Relaxed structures: Ca(001) on Al-ended Ti2AlC(0001) (211 MAX structure)

The metal film is strained to fit the substrate, and the learned potential PET-MAD placed it. DFT then relaxed the substrate's upper half and the film's two nearest planes, with the rest of the film rigid.

The substrate's slab alone (26 Al, 26 C and 52 Ti atoms), relaxed in r2SCAN+rVV10:
104
Lattice="4.5741 -2.6409 0 7.6235 18.4861 0 0 0 33.7174" pbc="T T F"
Ti 1.524 -0.88 5.5
Ti 4.574 -0.88 5.5
Ti 3.049 1.761 5.5
Ti 6.098 1.761 5.5
Ti 4.574 4.401 5.5
Ti 3.049 7.042 5.5
Ti 6.098 7.042 5.5
Ti 4.574 9.683 5.5
Ti 7.623 9.683 5.5
Ti 6.098 12.324 5.5
Ti 9.148 12.324 5.5
Ti 7.623 14.965 5.5
Ti 10.672 14.965 5.5
C -0.001 0 6.618
C 3.049 0 6.618
C 1.524 2.641 6.618
C 4.574 2.641 6.618
C 3.049 5.281 6.618
C 6.098 5.281 6.618
C 4.573 7.922 6.618
C 7.623 7.922 6.618
C 6.098 10.563 6.618
C 9.148 10.563 6.618
C 7.623 13.204 6.618
C 10.672 13.204 6.618
C 9.148 15.845 6.618
Ti 3.049 -1.761 7.792
Ti 1.524 0.88 7.792
Ti 4.573 0.88 7.792
Ti 3.049 3.52 7.792
Ti 6.098 3.52 7.792
Ti 4.573 6.161 7.792
Ti 7.623 6.161 7.792
Ti 6.098 8.802 7.792
Ti 9.148 8.802 7.792
Ti 7.623 11.443 7.792
Ti 6.098 14.084 7.792
Ti 9.148 14.084 7.792
Ti 7.623 16.725 7.792
Al 1.525 -0.88 10.059
Al 4.574 -0.88 10.059
Al 3.049 1.761 10.059
Al 6.099 1.761 10.059
Al 4.574 4.401 10.059
Al 3.049 7.042 10.059
Al 6.099 7.042 10.059
Al 4.574 9.683 10.059
Al 7.624 9.683 10.059
Al 6.099 12.324 10.059
Al 9.148 12.324 10.059
Al 7.624 14.965 10.059
Al 10.673 14.965 10.059
Ti 3.049 -1.761 12.334
Ti 1.525 0.88 12.334
Ti 4.574 0.88 12.334
Ti 3.049 3.521 12.334
Ti 6.099 3.521 12.334
Ti 4.574 6.162 12.334
Ti 7.624 6.162 12.334
Ti 6.099 8.803 12.334
Ti 9.148 8.803 12.334
Ti 7.624 11.444 12.334
Ti 6.099 14.085 12.334
Ti 9.148 14.085 12.334
Ti 7.624 16.726 12.334
C 0 0 13.472
C 3.049 0 13.472
C 1.524 2.641 13.472
C 4.574 2.641 13.472
C 3.049 5.282 13.472
C 6.098 5.282 13.472
C 4.574 7.923 13.472
C 7.623 7.923 13.472
C 6.098 10.564 13.472
C 9.148 10.564 13.472
C 7.623 13.205 13.472
C 10.673 13.204 13.472
C 9.148 15.845 13.472
Ti 1.524 -0.88 14.634
Ti 4.574 -0.88 14.634
Ti 3.049 1.761 14.634
Ti 6.098 1.761 14.634
Ti 4.574 4.402 14.634
Ti 3.049 7.043 14.634
Ti 6.098 7.043 14.634
Ti 4.573 9.683 14.634
Ti 7.623 9.683 14.634
Ti 6.098 12.324 14.634
Ti 9.148 12.324 14.634
Ti 7.623 14.965 14.634
Ti 10.672 14.965 14.634
Al 3.049 -1.76 16.864
Al 1.524 0.88 16.864
Al 4.574 0.88 16.864
Al 3.049 3.521 16.864
Al 6.098 3.521 16.864
Al 4.574 6.162 16.864
Al 7.623 6.162 16.864
Al 6.098 8.803 16.864
Al 9.148 8.803 16.864
Al 7.623 11.444 16.864
Al 6.098 14.085 16.864
Al 9.148 14.085 16.864
Al 7.623 16.726 16.864

The strained film alone (28 Ca atoms), relaxed in r2SCAN+rVV10:
28
Lattice="4.5741 -2.6409 0 7.6235 18.4861 0 0 0 33.7174" pbc="T T F"
Ca 3.828 0.368 19.055
Ca 2.957 4.141 19.055
Ca 6.66 5.273 19.055
Ca 5.788 9.045 19.055
Ca 9.491 10.177 19.055
Ca 8.62 13.95 19.055
Ca 7.749 17.722 19.055
Ca 1.54 1.692 21.821
Ca 5.243 2.824 21.821
Ca 4.372 6.597 21.821
Ca 8.075 7.729 21.821
Ca 7.203 11.501 21.821
Ca 6.332 15.274 21.821
Ca 10.035 16.406 21.821
Ca 3.829 0.373 24.678
Ca 2.957 4.146 24.678
Ca 6.66 5.278 24.678
Ca 5.789 9.05 24.678
Ca 9.492 10.182 24.678
Ca 8.621 13.955 24.678
Ca 7.749 17.728 24.678
Ca 1.542 1.694 27.452
Ca 5.245 2.825 27.452
Ca 4.373 6.598 27.452
Ca 8.076 7.73 27.452
Ca 7.205 11.503 27.452
Ca 6.334 15.275 27.452
Ca 10.036 16.407 27.452
